Relaxed point defects in As8S9 (P2/c)

Each is one defect in a periodic cell, named by the atoms that it adds and removes. Nearby atoms may have rearranged, and its site needn't be the most stable one. Unless it was free, the lattice is the bulk crystal's, which may come from another functional.

One interstitial Be atom (As32BeS36, charge +2), loosely relaxed in r2SCAN+rVV10:
69
Lattice="7.829 0 8.9054 1.9837 9.7436 -8.9626 -1.9837 9.7436 8.9626" pbc="T T T"
As 1.168 11.955 -5.062
S 2.61 6.619 -3.218
As 4.288 10.026 -2.869
S 0.665 13.92 -2.579
S 0.598 4.224 -2.251
As 6.578 9.905 -1.721
S 3.108 11.415 -1.537
As 2.125 15.268 -1.502
As 2.02 5.683 -1.279
As 4.422 12.952 -0.566
As 0.357 7.512 -0.453
As 0.447 16.961 -0.424
S 3.77 8.143 -0.145
S 6.013 11.309 0.057
As 5.225 6.527 0.494
S 1.496 13.116 1.157
S 1.51 3.14 1.276
S 6.736 7.942 1.404
As 3.28 9.525 1.577
S 9.009 10.631 1.913
Be 6.969 11.127 1.935
S -0.391 10.604 2.109
S 4.387 15.229 2.227
S 4.383 5.481 2.317
As 5.572 9.369 2.647
S 2.09 17.896 2.937
S 2.149 8.206 2.985
S 7.093 12.913 2.992
As 0.861 4.044 3.232
As 0.931 13.877 3.198
As -0.582 11.891 3.943
As 3.451 16.39 3.93
As 3.579 6.763 3.982
S 2.844 11.408 4.305
S 2.852 1.607 4.352
S 5.181 8.287 4.554
S 5.024 17.877 4.614
As 4.415 3.092 5.029
As 8.527 7.543 4.969
As 4.348 12.928 5.028
S 0.643 6.693 5.611
As 6.948 15.409 5.617
As 6.932 5.63 5.74
S 5.794 1.581 6.012
S 5.758 11.45 5.989
As 2.299 10.081 6.057
S 3.51 4.28 6.734
S 8.309 8.933 6.73
S 3.403 14.068 6.723
S -1.496 8.824 6.969
As 4.556 10.03 7.263
S 1.116 11.433 7.394
S 6.308 6.521 7.711
S 6.391 16.026 7.693
As 2.517 12.859 8.417
S 1.816 8.174 8.829
S 4.045 11.321 9.039
As 7.482 2.462 9.179
As 7.459 12.102 9.344
As 3.33 6.65 9.486
As 5.868 4.326 10.045
As 5.762 13.826 10.319
S 4.756 8.072 10.492
As 1.346 9.5 10.595
S 7.256 5.554 11.265
S 7.18 15.26 11.314
As 3.593 9.457 11.81
S 5.278 12.773 12.239
As 6.519 7.659 13.968

One interstitial Be atom (As32BeS36), loosely relaxed in r2SCAN+rVV10:
69
Lattice="7.829 0 8.9054 1.9837 9.7436 -8.9626 -1.9837 9.7436 8.9626" pbc="T T T"
As 1.364 12.196 -4.942
S 2.485 6.431 -3.298
As 4.006 10.048 -2.8
As 6.261 9.99 -1.61
S 2.895 11.627 -1.576
As 1.837 5.732 -1.249
As 1.885 15.378 -1.169
As 4.394 13.032 -0.737
As 0.285 7.723 -0.639
As 0.378 17.434 -0.639
S 3.782 8.147 -0.146
S 5.84 11.45 0.061
As 5.388 6.693 0.535
S 1.64 2.883 1.147
S 1.638 12.802 1.293
S 6.706 8.234 1.511
As 3.222 9.492 1.584
S -0.232 5.475 1.886
S 4.69 14.935 1.977
S -0.364 15.284 2.095
S 4.494 5.519 2.238
S 9.253 10.563 2.414
S -0.503 10.603 2.466
As 5.469 9.606 2.791
S 2.053 8.112 2.921
As 1.132 4.065 2.982
S 2.414 17.466 3.008
S 7.366 13.199 3.159
As 1.052 13.893 3.16
Be 4.139 16.319 3.221
As 3.506 6.699 3.906
As -0.655 12.149 4.092
S 5.392 17.6 4.229
S 2.654 1.443 4.315
S 2.804 11.335 4.329
S 5.007 8.263 4.551
As 4.308 2.904 4.849
As 8.484 7.447 4.792
As 4.3 12.924 4.929
As 3.288 17.328 5.126
As 6.772 5.716 5.722
S 0.587 6.219 5.732
S 5.595 1.397 5.929
S 5.747 11.511 5.932
As 6.803 15.337 5.858
As 2.354 9.994 6.094
S 3.474 4.234 6.45
S -1.329 8.845 6.418
S 8.358 8.986 6.426
S 3.32 14.079 6.615
S 8.153 4.303 6.807
S 8.151 13.953 6.971
As 4.613 10.118 7.283
S 1.113 11.36 7.371
S 6.195 6.808 7.589
S 6.235 16.569 7.654
As 2.441 12.906 8.331
S 1.766 8.108 8.917
S 4.031 11.445 9.015
As 3.413 6.575 9.335
As 7.495 1.994 9.476
As 7.547 11.865 9.527
As 6.018 4.055 10.046
As 5.967 13.838 10.153
S 4.797 8.135 10.287
As 1.345 9.463 10.662
As 3.68 9.54 11.619
S 5.318 13.098 12.176
As 6.593 7.208 13.789

One interstitial Be atom (As32BeS36, charge +1, atomic moments summing to 0.5 μB), loosely relaxed in r2SCAN+rVV10:
69
Lattice="7.829 0 8.9054 1.9837 9.7436 -8.9626 -1.9837 9.7436 8.9626" pbc="T T T"
As 1.248 12.241 -4.893
S 2.469 6.24 -3.247
As 4.232 9.984 -2.901
S 0.595 8.846 -2.485
As 6.463 10.003 -1.665
S 3.033 11.385 -1.614
As 1.825 5.579 -1.199
As 1.656 15.6 -1.02
As 4.436 12.872 -0.674
As 0.347 7.635 -0.603
As 0.16 17.651 -0.606
S 3.875 8.024 -0.144
S 5.94 11.363 0.065
As 5.433 6.564 0.607
As -0.13 11.832 0.599
S 1.532 3.004 1.224
Be 2.062 14.707 1.193
S 1.859 12.624 1.473
S 6.776 8.098 1.561
As 3.303 9.373 1.567
S -0.381 5.569 2
S 3.843 15.258 2.058
S 0.164 15.152 2.156
S 4.509 5.434 2.323
S -0.52 10.519 2.349
S 9.146 10.663 2.427
As 5.532 9.493 2.81
S 2.115 8.037 2.932
S 1.918 18.069 2.891
As 1 4.156 3.068
S 7.236 13.247 3.195
As 1.233 13.509 3.533
As 3.103 16.429 3.878
As 3.531 6.634 3.977
As -0.742 11.952 4.071
S 2.773 1.57 4.312
S 2.941 11.33 4.359
S 4.874 17.695 4.455
S 5.036 8.2 4.599
As 8.476 7.266 4.833
As 4.346 3.051 4.94
As 4.463 12.911 4.986
As 6.736 5.617 5.817
As 6.768 15.452 5.837
S 5.71 1.579 5.954
S 0.603 6.339 5.957
S 5.85 11.442 5.989
As 2.388 10.047 6.165
S -1.409 8.973 6.439
S 3.426 4.266 6.618
S 3.479 14.114 6.634
S 8.088 4.181 6.895
S 8.089 14.076 7.073
S 1.168 11.511 7.349
As 4.647 10.118 7.36
S 6.122 16.647 7.621
S 6.219 6.768 7.665
As 2.535 12.987 8.355
S 1.715 8.339 8.703
As 3.278 6.794 9.081
S 4.094 11.505 9.06
As 7.394 2.131 9.51
As 5.881 4.171 10.108
As 6.29 13.887 10.091
S 4.658 8.065 10.295
As 1.293 9.581 10.569
As 3.519 9.349 11.737
S 5.494 13.249 12.078
As 6.648 7.293 13.873
